Relaxed structures from a DFT study of a vacancy of Si in free-standing monolayer MoSi2N4

They can include metastable forms and reference structures, such as a clean host or a free molecule. Learned potentials proposed many of the starting structures, and made any amorphous part.

A slab (Mo36N144Si71, charge -2, net moment 2 μB), relaxed in HSE06:
251
Lattice="17.2989 0 0 -8.6494 14.9813 0 0 0 23" pbc="T T F"
N 1.445 0.829 7.92
N 4.323 0.83 7.928
N 7.207 0.83 7.92
N 10.092 0.83 7.92
N 12.976 0.83 7.928
N 15.854 0.829 7.92
N 0 3.331 7.922
N 2.88 3.326 7.932
N 5.763 3.328 7.921
N 8.649 3.328 7.914
N 11.535 3.328 7.921
N 14.419 3.326 7.932
N -1.441 5.823 7.931
N 1.441 5.823 7.93
N 4.323 5.824 7.922
N 7.207 5.826 7.913
N 10.092 5.826 7.913
N 12.976 5.824 7.922
N -2.883 8.32 7.924
N 0 8.32 7.927
N 2.882 8.32 7.924
N 5.766 8.324 7.918
N 8.649 8.325 7.915
N 11.533 8.324 7.918
N -4.325 10.82 7.924
N -1.442 10.818 7.925
N 1.442 10.818 7.925
N 4.325 10.82 7.924
N 7.209 10.823 7.925
N 10.09 10.823 7.925
N -5.767 13.317 7.931
N -2.885 13.316 7.926
N 0 13.315 7.923
N 2.884 13.316 7.926
N 5.767 13.317 7.931
N 8.649 13.32 7.935
Si 0 1.662 8.426
Si 2.88 1.661 8.447
Si 5.764 1.662 8.435
Si 8.649 1.663 8.428
Si 11.535 1.662 8.435
Si 14.418 1.661 8.447
Si -1.439 4.157 8.449
Si 1.439 4.157 8.449
Si 4.321 4.158 8.438
Si 7.207 4.161 8.425
Si 10.092 4.161 8.425
Si 12.978 4.158 8.438
Si -2.882 6.655 8.438
Si 0 6.655 8.443
Si 2.882 6.655 8.438
Si 5.765 6.658 8.428
Si 8.649 6.659 8.424
Si 11.534 6.658 8.428
Si -4.325 9.155 8.433
Si -1.442 9.153 8.437
Si 1.441 9.153 8.436
Si 4.325 9.155 8.433
Si 7.208 9.158 8.43
Si 10.091 9.158 8.43
Si -5.767 11.654 8.441
Si -2.884 11.652 8.437
Si 0 11.651 8.436
Si 2.884 11.652 8.437
Si 5.767 11.654 8.441
Si 8.649 11.657 8.444
Si -4.326 14.148 8.445
Si -1.443 14.148 8.435
Si 1.442 14.148 8.435
Si 4.326 14.148 8.445
Si -7.208 14.151 8.452
Si 7.208 14.151 8.452
N 0 1.66 10.143
N 2.883 1.657 10.173
N 5.765 1.661 10.161
N 8.649 1.662 10.154
N 11.533 1.661 10.161
N 14.415 1.657 10.173
N -1.437 4.161 10.176
N 1.437 4.161 10.176
N 4.318 4.159 10.164
N 7.207 4.163 10.152
N 10.092 4.163 10.152
N 12.981 4.159 10.164
N -2.881 6.655 10.166
N 0 6.656 10.17
N 2.881 6.655 10.166
N 5.765 6.659 10.155
N 8.649 6.661 10.151
N 11.534 6.659 10.155
N -4.323 9.155 10.16
N -1.441 9.153 10.164
N 1.441 9.153 10.164
N 4.323 9.155 10.16
N 7.208 9.158 10.157
N 10.091 9.158 10.157
N 0 11.65 10.164
N -5.765 11.655 10.167
N -2.882 11.651 10.165
N 2.882 11.651 10.164
N 5.765 11.655 10.167
N 8.649 11.661 10.17
N -4.324 14.147 10.171
N -1.441 14.146 10.162
N 1.441 14.146 10.162
N 4.323 14.147 10.171
N -7.203 14.151 10.178
N 7.202 14.151 10.178
Mo 0 0.011 11.414
Mo 5.767 -0.001 11.397
Mo 8.649 -0.001 11.392
Mo 11.531 -0.001 11.397
Mo -1.432 2.483 11.409
Mo 1.432 2.483 11.409
Mo 4.323 2.491 11.399
Mo 7.209 2.498 11.384
Mo 10.09 2.498 11.384
Mo 12.975 2.491 11.399
Mo -2.879 4.991 11.403
Mo 0 4.992 11.409
Mo 2.879 4.991 11.403
Mo 5.765 4.993 11.387
Mo 8.649 4.996 11.382
Mo 11.534 4.993 11.387
Mo -4.325 7.49 11.39
Mo -1.442 7.489 11.399
Mo 1.442 7.489 11.398
Mo 4.325 7.49 11.39
Mo 7.208 7.492 11.385
Mo 10.091 7.492 11.385
Mo -5.766 9.987 11.391
Mo -2.883 9.987 11.395
Mo 0 9.986 11.397
Mo 2.883 9.987 11.395
Mo 5.766 9.987 11.39
Mo 8.649 9.993 11.392
Mo -7.204 12.491 11.407
Mo -4.323 12.484 11.4
Mo -1.441 12.483 11.396
Mo 1.441 12.483 11.396
Mo 4.323 12.484 11.4
Mo 7.204 12.491 11.407
Mo -5.765 14.98 11.414
Mo 5.764 14.98 11.414
N 0 1.661 12.527
N 2.892 1.662 12.639
N 5.779 1.669 12.617
N 8.649 1.669 12.615
N 11.52 1.669 12.617
N 14.406 1.662 12.639
N -1.432 4.156 12.642
N 1.432 4.156 12.643
N 4.33 4.162 12.622
N 7.211 4.165 12.613
N 10.088 4.165 12.613
N 12.969 4.162 12.622
N -2.888 6.661 12.625
N 0 6.66 12.631
N 2.888 6.661 12.624
N 5.769 6.659 12.616
N 8.649 6.659 12.614
N 11.529 6.659 12.617
N -4.326 9.152 12.621
N -1.442 9.155 12.628
N 1.442 9.155 12.628
N 4.326 9.152 12.621
N 7.209 9.153 12.618
N 10.09 9.153 12.618
N -5.763 11.642 12.624
N -2.881 11.649 12.628
N 2.881 11.649 12.628
N 5.763 11.642 12.623
N 0 11.65 12.628
N 8.649 11.652 12.627
N -4.318 14.147 12.635
N -1.439 14.148 12.626
N 1.438 14.148 12.626
N 4.318 14.146 12.635
N 7.201 14.15 12.645
N -7.201 14.15 12.645
Si 8.649 1.665 14.349
Si 7.209 4.163 14.346
Si 10.09 4.163 14.346
Si 5.768 6.659 14.35
Si 8.649 6.662 14.347
Si 2.833 1.622 14.426
Si 14.465 1.622 14.426
Si 5.772 1.663 14.355
Si 11.527 1.663 14.355
Si -1.453 4.139 14.389
Si 1.453 4.14 14.389
Si 4.323 4.151 14.359
Si 12.976 4.151 14.359
Si 0 6.642 14.369
Si -2.889 6.657 14.361
Si 2.889 6.657 14.36
Si 11.531 6.659 14.35
Si -4.327 9.157 14.355
Si -1.442 9.152 14.362
Si 1.442 9.152 14.362
Si 4.326 9.156 14.355
Si 7.211 9.164 14.353
Si 10.088 9.164 14.353
Si -5.769 11.66 14.363
Si -2.887 11.656 14.364
Si 0 11.652 14.362
Si 2.887 11.656 14.364
Si 5.769 11.66 14.363
Si 8.649 11.687 14.369
Si -1.446 14.149 14.362
Si 1.446 14.149 14.362
Si -7.216 14.238 14.436
Si -4.345 14.161 14.384
Si 4.345 14.161 14.384
Si 7.215 14.238 14.436
N 8.649 3.333 14.849
N 4.373 0.84 14.859
N 7.22 0.834 14.855
N 10.078 0.834 14.855
N 12.925 0.84 14.858
N 2.906 3.334 14.864
N 5.78 3.334 14.851
N 11.519 3.334 14.851
N 14.393 3.333 14.864
N -1.458 5.84 14.861
N 1.458 5.84 14.862
N 4.335 5.828 14.854
N 7.212 5.829 14.851
N 10.087 5.829 14.851
N 12.964 5.828 14.854
N -2.888 8.325 14.86
N 0 8.32 14.863
N 2.888 8.325 14.86
N 5.77 8.323 14.854
N 8.649 8.322 14.853
N 11.529 8.323 14.854
N -4.322 10.811 14.859
N -1.441 10.817 14.864
N 1.441 10.817 14.864
N 4.322 10.811 14.859
N 7.211 10.816 14.855
N 10.088 10.817 14.855
N -5.755 13.287 14.863
N -2.88 13.315 14.864
N 0 13.315 14.862
N 2.88 13.315 14.864
N 5.755 13.287 14.863
N 8.649 13.319 14.867
N 1.579 0.777 15.014
N 15.72 0.776 15.014
N 0 3.564 15.087

A slab (Mo36N144Si71, charge -2), relaxed in HSE06:
251
Lattice="17.2989 0 0 -8.6494 14.9813 0 0 0 23" pbc="T T F"
N 1.445 0.829 7.92
N 4.323 0.83 7.927
N 7.207 0.83 7.919
N 10.092 0.831 7.919
N 12.975 0.831 7.927
N 15.854 0.829 7.92
N 0 3.331 7.921
N 2.88 3.326 7.931
N 5.763 3.328 7.92
N 8.649 3.328 7.914
N 11.535 3.328 7.92
N 14.419 3.326 7.931
N -1.441 5.823 7.93
N 1.441 5.823 7.93
N 4.323 5.824 7.922
N 7.207 5.826 7.913
N 10.092 5.826 7.913
N 12.976 5.824 7.922
N -2.883 8.321 7.924
N 0 8.32 7.926
N 2.882 8.321 7.924
N 5.766 8.324 7.917
N 8.649 8.325 7.914
N 11.533 8.324 7.917
N -4.326 10.82 7.924
N -1.442 10.818 7.924
N 1.442 10.818 7.924
N 4.325 10.82 7.924
N 7.209 10.823 7.925
N 10.09 10.823 7.925
N -5.767 13.318 7.931
N -2.884 13.316 7.925
N 0 13.315 7.923
N 2.884 13.316 7.925
N 5.767 13.318 7.931
N 8.649 13.321 7.935
Si 0 1.662 8.425
Si 2.881 1.661 8.446
Si 5.764 1.662 8.435
Si 8.649 1.663 8.427
Si 11.535 1.663 8.435
Si 14.418 1.661 8.447
Si -1.439 4.158 8.448
Si 1.439 4.158 8.448
Si 4.321 4.159 8.437
Si 7.207 4.161 8.425
Si 10.092 4.161 8.425
Si 12.978 4.158 8.437
Si -2.882 6.656 8.438
Si 0 6.655 8.442
Si 2.882 6.656 8.438
Si 5.765 6.658 8.427
Si 8.649 6.66 8.423
Si 11.533 6.658 8.427
Si -4.325 9.155 8.432
Si -1.442 9.153 8.436
Si 1.441 9.153 8.436
Si 4.325 9.155 8.432
Si 7.208 9.158 8.43
Si 10.091 9.158 8.43
Si -5.767 11.655 8.441
Si -2.884 11.652 8.437
Si 0 11.651 8.436
Si 2.884 11.652 8.437
Si 5.767 11.655 8.441
Si 8.649 11.657 8.444
Si -4.326 14.149 8.444
Si -1.443 14.148 8.435
Si 1.442 14.148 8.435
Si 4.326 14.149 8.445
Si -7.208 14.151 8.452
Si 7.208 14.151 8.452
N 0 1.66 10.142
N 2.884 1.657 10.173
N 5.765 1.661 10.161
N 8.649 1.662 10.154
N 11.533 1.661 10.161
N 14.415 1.657 10.173
N -1.438 4.161 10.176
N 1.437 4.162 10.176
N 4.318 4.159 10.164
N 7.207 4.163 10.151
N 10.092 4.163 10.151
N 12.981 4.159 10.164
N -2.881 6.655 10.165
N 0 6.657 10.17
N 2.881 6.655 10.165
N 5.765 6.659 10.154
N 8.649 6.661 10.15
N 11.534 6.659 10.154
N -4.323 9.155 10.159
N -1.441 9.154 10.164
N 1.44 9.154 10.164
N 4.323 9.155 10.159
N 7.208 9.158 10.156
N 10.091 9.158 10.156
N -5.765 11.655 10.167
N -2.882 11.651 10.164
N 0 11.65 10.163
N 2.882 11.651 10.164
N 5.765 11.655 10.167
N 8.649 11.662 10.17
N -4.324 14.147 10.17
N -1.441 14.146 10.162
N 1.441 14.146 10.162
N 4.323 14.147 10.171
N -7.203 14.152 10.178
N 7.203 14.152 10.178
Mo 0 0.012 11.416
Mo 2.885 -0.001 11.413
Mo 5.768 -0.001 11.397
Mo 8.649 -0.001 11.391
Mo 11.531 -0.001 11.397
Mo 14.414 -0.001 11.414
Mo -1.432 2.483 11.407
Mo 1.432 2.483 11.407
Mo 4.323 2.491 11.398
Mo 7.209 2.498 11.383
Mo 10.09 2.498 11.383
Mo 12.975 2.491 11.399
Mo -2.88 4.991 11.402
Mo 0 4.992 11.409
Mo 2.879 4.991 11.402
Mo 5.765 4.993 11.386
Mo 8.649 4.996 11.381
Mo 11.534 4.993 11.386
Mo -4.325 7.49 11.389
Mo -1.442 7.49 11.398
Mo 1.441 7.49 11.398
Mo 4.325 7.49 11.389
Mo 7.208 7.492 11.384
Mo 10.091 7.492 11.384
Mo -5.766 9.987 11.39
Mo -2.883 9.987 11.394
Mo 0 9.986 11.396
Mo 2.883 9.987 11.394
Mo 5.766 9.987 11.39
Mo 8.649 9.993 11.391
Mo -7.204 12.491 11.406
Mo -4.323 12.484 11.4
Mo -1.441 12.483 11.396
Mo 1.441 12.483 11.396
Mo 4.323 12.484 11.4
Mo 7.204 12.491 11.406
N 0 1.664 12.525
N 2.892 1.662 12.639
N 5.779 1.669 12.616
N 8.649 1.669 12.614
N 11.52 1.669 12.616
N 14.406 1.662 12.639
N -1.432 4.155 12.641
N 1.432 4.155 12.642
N 4.33 4.162 12.621
N 7.211 4.165 12.612
N 10.088 4.165 12.612
N 12.969 4.162 12.621
N -2.888 6.662 12.624
N 0 6.66 12.631
N 2.888 6.662 12.624
N 5.769 6.659 12.616
N 8.649 6.66 12.613
N 11.529 6.659 12.616
N -4.326 9.152 12.62
N -1.442 9.155 12.627
N 1.442 9.155 12.627
N 4.326 9.152 12.62
N 7.209 9.154 12.618
N 10.09 9.154 12.618
N -5.763 11.642 12.623
N -2.881 11.649 12.628
N 2.881 11.649 12.628
N 5.763 11.642 12.623
N 0 11.65 12.627
N 8.649 11.653 12.627
N -4.318 14.147 12.634
N -1.439 14.148 12.625
N 1.438 14.148 12.626
N 4.318 14.147 12.634
N -7.201 14.15 12.645
N 7.2 14.15 12.645
Si 8.649 1.665 14.348
Si 7.209 4.163 14.346
Si 10.09 4.163 14.346
Si 5.768 6.659 14.349
Si 8.649 6.662 14.346
Si 11.531 6.659 14.35
Si 2.833 1.621 14.425
Si 14.465 1.621 14.426
Si 5.772 1.663 14.354
Si 11.526 1.663 14.354
Si -1.454 4.139 14.388
Si 1.454 4.14 14.388
Si 4.323 4.15 14.359
Si 12.976 4.151 14.359
Si 0 6.642 14.368
Si -2.889 6.657 14.36
Si 2.889 6.657 14.36
Si -4.327 9.156 14.354
Si -1.442 9.152 14.361
Si 1.442 9.152 14.362
Si 4.326 9.156 14.354
Si 7.21 9.164 14.352
Si 10.088 9.164 14.352
Si -5.769 11.659 14.363
Si -2.887 11.656 14.364
Si 0 11.652 14.362
Si 2.887 11.656 14.364
Si 5.769 11.659 14.363
Si 8.649 11.687 14.368
Si -1.446 14.149 14.362
Si 1.446 14.149 14.362
Si -7.215 14.238 14.437
Si -4.345 14.161 14.384
Si 4.345 14.161 14.384
Si 7.215 14.238 14.437
N 8.649 3.333 14.848
N 4.374 0.84 14.858
N 7.221 0.834 14.854
N 10.078 0.834 14.854
N 12.925 0.84 14.858
N 2.906 3.333 14.863
N 5.78 3.334 14.851
N 11.519 3.334 14.851
N 14.393 3.333 14.863
N -1.458 5.84 14.861
N 1.458 5.84 14.861
N 4.335 5.827 14.854
N 7.212 5.829 14.85
N 10.087 5.829 14.85
N 12.964 5.828 14.854
N -2.888 8.325 14.86
N 0 8.32 14.863
N 2.887 8.325 14.86
N 5.77 8.323 14.853
N 8.649 8.322 14.852
N 11.529 8.323 14.853
N -4.322 10.81 14.859
N -1.441 10.817 14.863
N 1.441 10.817 14.863
N 4.322 10.81 14.859
N 7.211 10.816 14.855
N 10.088 10.816 14.855
N -5.754 13.286 14.862
N -2.88 13.314 14.863
N 0 13.315 14.862
N 2.879 13.314 14.863
N 5.754 13.286 14.862
N 8.649 13.319 14.867
N 1.58 0.776 15.013
N 15.719 0.776 15.014
N 0 3.567 15.087

A slab (Mo36N144Si71, net moment 2 μB), relaxed in rev-vdW-DF2:
251
Lattice="17.4158 0 0 -8.7079 15.0825 0 0 0 23" pbc="T T F"
N 1.455 0.836 7.943
N 7.256 0.838 7.947
N 10.161 0.838 7.947
N 15.962 0.836 7.944
N 0 3.355 7.943
N 5.803 3.351 7.946
N 8.708 3.351 7.941
N 11.614 3.351 7.947
N 4.352 5.864 7.946
N 7.256 5.865 7.938
N 10.16 5.865 7.938
N 13.064 5.863 7.947
N -2.902 8.378 7.947
N 0 8.378 7.949
N 2.902 8.378 7.947
N 5.805 8.38 7.94
N 8.708 8.38 7.938
N 11.611 8.38 7.941
N -4.354 10.894 7.947
N -1.451 10.893 7.948
N 1.452 10.893 7.948
N 4.355 10.895 7.947
N 7.257 10.896 7.947
N 10.159 10.896 7.947
N -2.903 13.407 7.949
N 0 13.407 7.948
N 2.904 13.407 7.95
N 4.352 0.838 7.953
N 13.064 0.838 7.955
N 2.899 3.35 7.955
N 14.517 3.349 7.956
N -1.45 5.864 7.954
N 1.45 5.864 7.953
N -5.806 13.409 7.954
N 5.806 13.409 7.955
N 8.708 13.411 7.956
Si 0 1.676 8.434
Si 5.804 1.675 8.449
Si 8.708 1.676 8.444
Si 7.256 4.189 8.44
Si 10.16 4.189 8.44
Si -2.901 6.702 8.45
Si 2.901 6.702 8.449
Si 5.804 6.703 8.44
Si 8.708 6.703 8.436
Si 11.612 6.703 8.44
Si -4.353 9.217 8.444
Si -1.451 9.217 8.449
Si 1.451 9.217 8.449
Si 4.354 9.217 8.444
Si 7.257 9.218 8.44
Si 10.159 9.218 8.44
Si -5.805 11.733 8.45
Si -2.903 11.731 8.449
Si 0 11.731 8.448
Si 2.903 11.732 8.449
Si -1.452 14.245 8.449
Si 1.452 14.245 8.449
Si 2.9 1.674 8.458
Si 11.613 1.675 8.45
Si 14.516 1.674 8.46
Si -1.448 4.188 8.459
Si 1.449 4.189 8.458
Si 4.351 4.188 8.45
Si 13.066 4.188 8.451
Si 0 6.703 8.455
Si 5.806 11.733 8.45
Si 8.708 11.735 8.451
Si -7.256 14.248 8.459
Si -4.354 14.245 8.455
Si 4.355 14.245 8.456
Si 7.257 14.248 8.46
N 0 1.676 10.169
N 2.903 1.67 10.204
N 5.804 1.674 10.193
N 8.708 1.674 10.187
N 11.613 1.674 10.194
N 14.514 1.67 10.206
N -1.446 4.192 10.204
N 1.447 4.193 10.204
N 4.347 4.186 10.194
N 7.255 4.189 10.184
N 10.161 4.189 10.184
N 13.069 4.186 10.195
N -2.9 6.703 10.193
N 0 6.707 10.198
N 2.9 6.703 10.193
N 5.804 6.702 10.184
N 8.708 6.703 10.18
N 11.611 6.702 10.184
N -4.353 9.218 10.187
N -1.45 9.218 10.193
N 1.45 9.218 10.193
N 4.353 9.218 10.187
N 7.257 9.219 10.184
N 10.159 9.218 10.184
N -5.804 11.733 10.193
N -2.901 11.731 10.193
N 0 11.731 10.193
N 2.901 11.731 10.193
N 5.805 11.734 10.194
N 8.708 11.739 10.195
N -7.252 14.248 10.204
N -4.351 14.243 10.198
N -1.451 14.243 10.193
N 1.451 14.243 10.193
N 4.351 14.243 10.199
N 7.252 14.248 10.206
Mo 5.807 -0.001 11.437
Mo 8.708 0 11.433
Mo 4.353 2.509 11.44
Mo 7.258 2.514 11.427
Mo 10.159 2.515 11.428
Mo 13.063 2.509 11.441
Mo -2.898 5.029 11.44
Mo 0 5.032 11.448
Mo 2.898 5.029 11.44
Mo 5.804 5.026 11.427
Mo 8.708 5.028 11.423
Mo 11.613 5.026 11.428
Mo -4.355 7.542 11.427
Mo -1.451 7.543 11.437
Mo 1.451 7.543 11.437
Mo 4.355 7.542 11.427
Mo 7.257 7.541 11.423
Mo 10.159 7.541 11.423
Mo -5.805 10.054 11.427
Mo -2.902 10.055 11.433
Mo 0 10.056 11.436
Mo 2.903 10.055 11.433
Mo 5.806 10.054 11.428
Mo 8.708 10.057 11.427
Mo -7.253 12.572 11.44
Mo -4.352 12.568 11.437
Mo -1.451 12.568 11.436
Mo 1.451 12.569 11.436
Mo 4.352 12.568 11.438
Mo 7.253 12.572 11.441
Mo -5.801 15.08 11.448
Mo 2.901 15.081 11.438
Mo 5.802 15.081 11.45
Mo 0.001 0.013 11.454
Mo -1.44 2.508 11.454
Mo 1.441 2.508 11.452
N 0.002 1.677 12.565
N 2.907 1.668 12.684
N 5.814 1.679 12.671
N 8.708 1.679 12.669
N 11.602 1.679 12.671
N 14.509 1.667 12.686
N -1.447 4.197 12.685
N 1.447 4.198 12.684
N 4.355 4.19 12.672
N 7.258 4.192 12.666
N 10.158 4.192 12.666
N 13.06 4.191 12.673
N -2.909 6.709 12.671
N 0 6.71 12.682
N 2.909 6.709 12.671
N 5.808 6.704 12.666
N 8.708 6.703 12.664
N 11.608 6.704 12.666
N -4.357 9.215 12.669
N -1.452 9.219 12.677
N 1.452 9.219 12.677
N 4.357 9.215 12.669
N 7.258 9.214 12.666
N 10.158 9.214 12.666
N -5.803 11.722 12.671
N -2.901 11.729 12.677
N 0 11.731 12.678
N 2.901 11.729 12.677
N 5.804 11.722 12.671
N 8.708 11.729 12.673
N -7.247 14.245 12.685
N -4.349 14.242 12.682
N -1.449 14.244 12.677
N 1.449 14.244 12.677
N 4.348 14.241 12.683
N 7.247 14.245 12.686
Si 5.805 1.678 14.425
Si 8.708 1.677 14.419
Si 11.61 1.678 14.426
Si 4.34 4.182 14.427
Si 7.254 4.19 14.416
Si 10.161 4.19 14.416
Si 13.076 4.182 14.428
Si -2.904 6.702 14.426
Si 0 6.681 14.444
Si 2.904 6.702 14.425
Si 5.805 6.701 14.416
Si 8.708 6.703 14.413
Si 11.611 6.701 14.416
Si -4.355 9.217 14.419
Si -1.45 9.213 14.429
Si 1.45 9.213 14.429
Si 4.355 9.216 14.419
Si 7.258 9.218 14.416
Si 10.158 9.218 14.416
Si -5.807 11.73 14.426
Si -2.906 11.734 14.429
Si 0 11.731 14.429
Si 2.906 11.734 14.429
Si 5.806 11.73 14.426
Si 8.708 11.746 14.428
Si -1.456 14.246 14.429
Si 1.455 14.246 14.429
Si -4.374 14.256 14.444
Si 4.373 14.256 14.445
Si 2.852 1.656 14.479
Si 14.563 1.655 14.482
Si -1.408 4.155 14.481
Si 1.408 4.156 14.479
Si -7.265 14.299 14.48
Si 7.263 14.298 14.482
N 4.383 0.847 14.914
N 7.264 0.841 14.913
N 10.151 0.841 14.913
N 13.031 0.847 14.915
N 2.912 3.357 14.913
N 5.811 3.357 14.908
N 8.708 3.355 14.908
N 11.604 3.358 14.909
N 14.503 3.357 14.914
N -1.474 5.886 14.914
N 1.474 5.886 14.914
N 4.362 5.868 14.908
N 7.259 5.867 14.907
N 10.156 5.867 14.907
N 13.054 5.868 14.908
N -2.909 8.384 14.913
N 0 8.378 14.918
N 2.909 8.384 14.913
N 5.808 8.377 14.908
N 8.708 8.376 14.907
N 11.608 8.378 14.907
N -4.353 10.885 14.913
N -1.452 10.893 14.919
N 1.451 10.892 14.919
N 4.352 10.885 14.913
N 7.259 10.885 14.909
N 10.157 10.885 14.909
N -5.799 13.377 14.914
N -2.904 13.407 14.918
N 0 13.407 14.919
N 2.903 13.407 14.919
N 5.798 13.376 14.915
N 8.708 13.395 14.914
N 1.577 0.765 15.057
N 15.835 0.763 15.062
N 0 3.496 15.057
